Relaxed crystal structures

Ba3Pb2O7 (P42/mnm), relaxed in r2SCAN:
{"group": "P4_2/mnm", "cell": {"a": 6.126, "c": 21.677}, "sites": [["Ba", "4f", 0.248, 0.248, 0], ["Ba", "8j", 0.2583, 0.2583, 0.185], ["Pb", "8j", 0.2504, 0.2504, 0.4017], ["O", "4g", 0.7943, 0.2057, 0], ["O", "8j", 0.2201, 0.2201, 0.3033], ["O", "8h", 0, 0.5, 0.0965], ["O", "4e", 0, 0, 0.1117], ["O", "4e", 0, 0, 0.4164]]}

Ba18NiHf8O36 (I4/mmm), relaxed in r2SCAN:
{"group": "I4/mmm", "cell": {"a": 12.398, "c": 13.469}, "sites": [["Ni", "2a", 0, 0, 0], ["Hf", "8i", 0.331, 0, 0], ["Hf", "8h", 0.3333, 0.3333, 0], ["Ba", "4e", 0, 0, 0.3508], ["Ba", "16n", 0, 0.3324, 0.3518], ["Ba", "16m", 0.3376, 0.3376, 0.3545], ["O", "8i", 0.1576, 0, 0], ["O", "4c", 0, 0.5, 0], ["O", "16l", 0.3321, 0.1662, 0], ["O", "8j", 0.333, 0.5, 0], ["O", "4e", 0, 0, 0.1464], ["O", "16n", 0, 0.3314, 0.1555], ["O", "16m", 0.3358, 0.3358, 0.1563]]}

Ba18NiHf8O36 (I4/mmm), relaxed in r2SCAN+U:
{"group": "I4/mmm", "cell": {"a": 12.4, "c": 13.469}, "sites": [["Ni", "2a", 0, 0, 0], ["Hf", "8i", 0.3311, 0, 0], ["Hf", "8h", 0.3333, 0.3333, 0], ["Ba", "4e", 0, 0, 0.3508], ["Ba", "16n", 0, 0.3324, 0.3518], ["Ba", "16m", 0.3376, 0.3376, 0.3545], ["O", "8i", 0.1577, 0, 0], ["O", "4c", 0, 0.5, 0], ["O", "16l", 0.3321, 0.1662, 0], ["O", "8j", 0.333, 0.5, 0], ["O", "4e", 0, 0, 0.1465], ["O", "16n", 0, 0.3314, 0.1555], ["O", "16m", 0.3359, 0.3359, 0.1563]]}

Ba2Pb2ZnO7 (P-421m), relaxed in r2SCAN:
{"group": "P-42_1m", "cell": {"a": 8.682, "c": 5.981}, "sites": [["Ba", "4e", 0.3363, 0.1637, 0.5085], ["Zn", "2a", 0, 0, 0], ["Pb", "4e", 0.1519, 0.3481, 0.9829], ["O", "2c", 0.5, 0, 0.1834], ["O", "4e", 0.1342, 0.3658, 0.3203], ["O", "8f", 0.0922, 0.1543, 0.8025]]}

Ba4PbZn2Ge3O14 (P21), relaxed in r2SCAN:
{"group": "P2_1", "cell": {"a": 16.863, "b": 8.428, "c": 5.68, "beta": 90.19}, "sites": [["Ba", "2a", 0.0402, 0.1671, 0.5027], ["Ba", "2a", 0.5411, 0.165, 0.508], ["Ba", "2a", 0.2071, 0.8288, 0.4978], ["Ba", "2a", 0.7032, 0.8387, 0.5153], ["Zn", "2a", 0.8745, 0.0117, -0.0062], ["Zn", "2a", 0.3796, 0.9933, 0.0048], ["Ge", "2a", 0.9501, 0.3591, 0.9593], ["Ge", "2a", 0.4439, 0.3568, 0.9602], ["Ge", "2a", 0.3058, 0.6424, 0.9604], ["Pb", "2a", 0.8003, 0.652, 0.9831], ["O", "2a", 0.8834, 0.4983, 0.8277], ["O", "2a", 0.3745, 0.499, 0.8416], ["O", "2a", 0.944, 0.3625, 0.2629], ["O", "2a", 0.4457, 0.3622, 0.2642], ["O", "2a", 0.3094, 0.6398, 0.2644], ["O", "2a", 0.8059, 0.6327, 0.3356], ["O", "2a", 0.9184, 0.1854, 0.813], ["O", "2a", 0.4126, 0.1814, 0.8187], ["O", "2a", 0.0408, 0.4087, 0.8235], ["O", "2a", 0.5303, 0.4154, 0.8105], ["O", "2a", 0.3359, 0.8169, 0.8147], ["O", "2a", 0.2177, 0.5816, 0.8189], ["O", "2a", 0.8343, 0.8445, 0.7843], ["O", "2a", 0.7053, 0.5683, 0.7884]]}

KBa3BiZn2Ge3O14 (P21), relaxed in r2SCAN:
{"group": "P2_1", "cell": {"a": 16.789, "b": 8.414, "c": 5.697, "beta": 90.44}, "sites": [["Ba", "2a", 0.0401, 0.1671, 0.5014], ["Ba", "2a", 0.539, 0.1517, 0.5089], ["Ba", "2a", 0.212, 0.8201, 0.4999], ["K", "2a", 0.6967, 0.8409, 0.5156], ["Zn", "2a", 0.8763, 0.0163, 1.0024], ["Zn", "2a", 0.3865, 0.9841, -0.0023], ["Ge", "2a", 0.9486, 0.3624, 0.9587], ["Ge", "2a", 0.4424, 0.3528, 0.9587], ["Ge", "2a", 0.3065, 0.6414, 0.9634], ["Bi", "2a", 0.7936, 0.6516, 0.978], ["O", "2a", 0.8765, 0.4996, 0.8358], ["O", "2a", 0.3718, 0.4947, 0.8448], ["O", "2a", 0.9464, 0.3661, 0.2609], ["O", "2a", 0.452, 0.3605, 0.2591], ["O", "2a", 0.3111, 0.6473, 0.2652], ["O", "2a", 0.807, 0.6352, 0.3211], ["O", "2a", 0.9201, 0.1873, 0.8113], ["O", "2a", 0.4107, 0.1758, 0.8233], ["O", "2a", 0.0356, 0.4239, 0.8128], ["O", "2a", 0.5282, 0.4105, 0.801], ["O", "2a", 0.3355, 0.816, 0.8134], ["O", "2a", 0.2145, 0.5935, 0.8291], ["O", "2a", 0.8371, 0.8381, 0.8034], ["O", "2a", 0.7034, 0.5611, 0.794]]}

KBa5BiZn3Ge5O21 (P21), relaxed in r2SCAN:
{"group": "P2_1", "cell": {"a": 25.18, "b": 8.391, "c": 5.651, "beta": 90.29}, "sites": [["Ba", "2a", 0.0271, 0.167, 0.5014], ["Ba", "2a", 0.3616, 0.1541, 0.5057], ["Ba", "2a", 0.6924, 0.1481, 0.5111], ["Ba", "2a", 0.1416, 0.8179, 0.4989], ["Ba", "2a", 0.4728, 0.824, 0.5084], ["K", "2a", 0.7963, 0.8394, 0.5148], ["Zn", "2a", 0.9169, 0.0158, 0.004], ["Zn", "2a", 0.2581, 0.9846, 0.9924], ["Zn", "2a", 0.5829, -0.0134, 0.0034], ["Ge", "2a", 0.9656, 0.3623, 0.9594], ["Ge", "2a", 0.2988, 0.353, 0.9592], ["Ge", "2a", 0.2056, 0.6381, 0.9614], ["Ge", "2a", 0.6272, 0.3438, 0.9606], ["Ge", "2a", 0.5356, 0.6297, 0.962], ["Bi", "2a", 0.8622, 0.6526, 0.978], ["O", "2a", 0.9173, 0.4989, 0.836], ["O", "2a", 0.9636, 0.3655, 0.2639], ["O", "2a", 0.8706, 0.6345, 0.3236], ["O", "2a", 0.9464, 0.1865, 0.8119], ["O", "2a", 0.0237, 0.4239, 0.8131], ["O", "2a", 0.892, 0.8377, 0.7999], ["O", "2a", 0.8016, 0.5615, 0.7973], ["O", "2a", 0.2505, 0.493, 0.8456], ["O", "2a", 0.3022, 0.3576, 0.2628], ["O", "2a", 0.2075, 0.6443, 0.2654], ["O", "2a", 0.2781, 0.175, 0.821], ["O", "2a", 0.3562, 0.4129, 0.8046], ["O", "2a", 0.224, 0.8142, 0.8099], ["O", "2a", 0.1447, 0.5859, 0.8256], ["O", "2a", 0.5818, 0.4882, 0.8409], ["O", "2a", 0.6286, 0.3488, 0.2657], ["O", "2a", 0.5371, 0.6271, 0.2675], ["O", "2a", 0.6068, 0.1697, 0.8132], ["O", "2a", 0.6855, 0.4026, 0.8114], ["O", "2a", 0.5564, 0.8049, 0.8177], ["O", "2a", 0.4773, 0.5701, 0.8128]]}

RbBa3BiZn2Ge3O14 (P21), relaxed in r2SCAN:
{"group": "P2_1", "cell": {"a": 17.032, "b": 8.428, "c": 5.702, "beta": 89.62}, "sites": [["Rb", "2a", 0.0562, 0.1809, 0.506], ["Ba", "2a", 0.5405, 0.1645, 0.5043], ["Ba", "2a", 0.2195, 0.843, 0.5059], ["Ba", "2a", 0.701, 0.8327, 0.5113], ["Zn", "2a", 0.8617, 0.9951, 0.9925], ["Zn", "2a", 0.3813, 0.9975, 0.0004], ["Bi", "2a", 0.9434, 0.3504, 0.9808], ["Ge", "2a", 0.4454, 0.3578, 0.9592], ["Ge", "2a", 0.3101, 0.644, 0.9641], ["Ge", "2a", 0.7903, 0.6386, 0.9627], ["O", "2a", 0.8641, 0.5057, 0.8429], ["O", "2a", 0.3733, 0.4931, 0.8424], ["O", "2a", 0.931, 0.3588, 0.3226], ["O", "2a", 0.4455, 0.3606, 0.2622], ["O", "2a", 0.3127, 0.6409, 0.2669], ["O", "2a", 0.7866, 0.6306, 0.2631], ["O", "2a", 0.9068, 0.1652, 0.7913], ["O", "2a", 0.4181, 0.181, 0.816], ["O", "2a", 0.0424, 0.4338, 0.8363], ["O", "2a", 0.5302, 0.4228, 0.8083], ["O", "2a", 0.3451, 0.8139, 0.8162], ["O", "2a", 0.2204, 0.6, 0.8256], ["O", "2a", 0.8166, 0.8187, 0.8289], ["O", "2a", 0.7077, 0.5726, 0.8058]]}

KBa5BiZn3Ge5O21 (P21), relaxed in r2SCAN+U:
{"group": "P2_1", "cell": {"a": 25.294, "b": 8.398, "c": 5.633, "beta": 89.69}, "sites": [["K", "2a", 0.0363, 0.1729, 0.5096], ["Ba", "2a", 0.1447, 0.8415, 0.5075], ["Ba", "2a", 0.8009, 0.8327, 0.5034], ["Ba", "2a", 0.3632, 0.1649, 0.511], ["Ba", "2a", 0.6918, 0.1652, 0.5021], ["Ba", "2a", 0.4726, 0.8361, 0.5092], ["Zn", "2a", 0.9074, 0.9949, 0.9946], ["Zn", "2a", 0.2543, 0.999, 0.0049], ["Zn", "2a", 0.5824, 0.0005, -0.0021], ["Bi", "2a", 0.966, 0.3506, 0.9784], ["Ge", "2a", 0.8627, 0.6381, 0.9574], ["Ge", "2a", 0.2995, 0.3587, 0.9653], ["Ge", "2a", 0.208, 0.645, 0.9657], ["Ge", "2a", 0.6282, 0.3588, 0.9571], ["Ge", "2a", 0.5356, 0.6422, 0.9604], ["O", "2a", 0.9135, 0.5087, 0.8355], ["O", "2a", 0.9583, 0.3578, 0.325], ["O", "2a", 0.8609, 0.6295, 0.2615], ["O", "2a", 0.9407, 0.1614, 0.7952], ["O", "2a", 0.0318, 0.424, 0.8161], ["O", "2a", 0.8792, 0.8187, 0.8196], ["O", "2a", 0.8067, 0.5696, 0.8025], ["O", "2a", 0.2519, 0.4964, 0.8457], ["O", "2a", 0.2988, 0.3609, 0.2716], ["O", "2a", 0.2087, 0.6411, 0.2716], ["O", "2a", 0.2799, 0.1825, 0.8205], ["O", "2a", 0.3573, 0.4213, 0.8163], ["O", "2a", 0.2302, 0.8163, 0.8153], ["O", "2a", 0.1484, 0.5956, 0.8224], ["O", "2a", 0.5817, 0.5001, 0.8392], ["O", "2a", 0.6275, 0.3619, 0.2634], ["O", "2a", 0.5366, 0.6395, 0.2667], ["O", "2a", 0.6081, 0.1835, 0.8112], ["O", "2a", 0.686, 0.4201, 0.8066], ["O", "2a", 0.5563, 0.8173, 0.814], ["O", "2a", 0.4775, 0.5823, 0.814]]}

KBa5BiZn3Ge5O21 (P2), relaxed in r2SCAN:
{"group": "P2", "cell": {"a": 25.265, "b": 5.638, "c": 8.387, "beta": 90.58}, "sites": [["K", "2e", 0.0569, 0.4958, 0.6705], ["Ba", "2e", 0.1162, 0.5082, 0.1374], ["Ba", "2e", 0.2801, 0.4952, 0.3258], ["Ba", "2e", 0.4452, 0.5076, 0.1625], ["Ba", "2e", 0.2229, 0.5114, 0.8211], ["Ba", "2e", 0.39, 0.4903, 0.6622], ["Zn", "1a", 0, 0.0192, 0], ["Zn", "2e", 0.175, 0.0075, 0.4971], ["Zn", "2e", 0.3347, 0.0012, -0.003], ["Zn", "1d", 0.5, 0.0011, 0.5], ["Bi", "2e", 0.0547, 0.9762, 0.3547], ["Ge", "2e", 0.1206, 0.0337, 0.8463], ["Ge", "2e", 0.2158, 0.0404, 0.1282], ["Ge", "2e", 0.3823, 0.9613, 0.3544], ["Ge", "2e", 0.2906, 0.961, 0.6368], ["Ge", "2e", 0.4533, 0.038, 0.8575], ["O", "1b", 0, 0.8251, 0.5], ["O", "2e", 0.0477, 0.3216, 0.3514], ["O", "2e", 0.0309, 0.8033, 0.1596], ["O", "2e", 0.1191, 0.7901, 0.4111], ["O", "2e", 0.1701, 0.1591, -0.0176], ["O", "2e", 0.1254, 0.7299, 0.8566], ["O", "2e", 0.2162, 0.7342, 0.1267], ["O", "2e", 0.1385, 0.1723, 0.6669], ["O", "2e", 0.1941, 0.1851, 0.3032], ["O", "2e", 0.0633, 0.1744, 0.9193], ["O", "2e", 0.2744, 0.1884, 0.0741], ["O", "2e", 0.3372, 0.8412, 0.4978], ["O", "2e", 0.381, 0.2674, 0.3569], ["O", "2e", 0.2892, 0.2669, 0.6312], ["O", "2e", 0.3608, 0.814, 0.18], ["O", "2e", 0.3095, 0.8139, 0.8132], ["O", "2e", 0.4407, 0.8141, 0.4137], ["O", "2e", 0.2332, 0.812, 0.5705], ["O", "1c", 0.5, 0.1571, 0], ["O", "2e", 0.4541, 0.7319, 0.8603], ["O", "2e", 0.4733, 0.1847, 0.6825], ["O", "2e", 0.3952, 0.1858, 0.9171]]}

KBa5BiZn3Ge5O21 (P21), relaxed in r2SCAN:
{"group": "P2_1", "cell": {"a": 25.466, "b": 8.396, "c": 5.597, "beta": 88.96}, "sites": [["K", "2a", 0.045, 0.2176, 0.5161], ["Ba", "2a", 0.1508, 0.8407, 0.5099], ["Ba", "2a", 0.7968, 0.8186, 0.4829], ["Ba", "2a", 0.3646, 0.1649, 0.5193], ["Ba", "2a", 0.6905, 0.1637, 0.4879], ["Ba", "2a", 0.4725, 0.8366, 0.5114], ["Zn", "2a", 0.9058, 0.0025, 0.9244], ["Zn", "2a", 0.2552, 0.9981, 0.0191], ["Zn", "2a", 0.5825, 0.0013, 0.9933], ["Bi", "2a", 0.9517, 0.3357, 1.005], ["Ge", "2a", 0.8644, 0.6359, 0.9289], ["Ge", "2a", 0.2994, 0.3585, 0.9768], ["Ge", "2a", 0.2091, 0.6461, 0.9847], ["Ge", "2a", 0.6277, 0.3599, 0.9484], ["Ge", "2a", 0.5352, 0.6425, 0.9587], ["O", "2a", 0.9122, 0.508, 0.7872], ["O", "2a", 0.034, 0.2476, -0.0162], ["O", "2a", 0.8616, 0.618, 0.2362], ["O", "2a", 0.9342, 0.1805, 0.7359], ["O", "2a", 0.0311, 0.4183, 0.887], ["O", "2a", 0.8711, 0.8245, 0.7934], ["O", "2a", 0.8059, 0.566, 0.7893], ["O", "2a", 0.2499, 0.4905, 0.8607], ["O", "2a", 0.2997, 0.3585, 0.2847], ["O", "2a", 0.2132, 0.6404, 0.292], ["O", "2a", 0.2816, 0.181, 0.8315], ["O", "2a", 0.3565, 0.4258, 0.8251], ["O", "2a", 0.2341, 0.8125, 0.8286], ["O", "2a", 0.1461, 0.615, 0.8659], ["O", "2a", 0.5809, 0.5004, 0.8341], ["O", "2a", 0.6265, 0.3631, 0.2566], ["O", "2a", 0.5363, 0.6401, 0.2667], ["O", "2a", 0.6075, 0.1844, 0.8035], ["O", "2a", 0.6848, 0.4225, 0.7936], ["O", "2a", 0.5561, 0.8177, 0.8118], ["O", "2a", 0.4774, 0.5828, 0.8157]]}
